Relaxed crystal structures

NaBiGeTe3 (P3m1), relaxed in r2SCAN+rVV10:
{"group": "P3m1", "cell": {"a": 4.349, "c": 11.152}, "sites": [["Na", "1a", 0, 0, 0], ["Bi", "1b", "1/3", "2/3", 0.3461], ["Ge", "1c", "2/3", "1/3", 0.6863], ["Te", "1a", 0, 0, 0.5131], ["Te", "1b", "1/3", "2/3", 0.8166], ["Te", "1c", "2/3", "1/3", 0.1779]]}
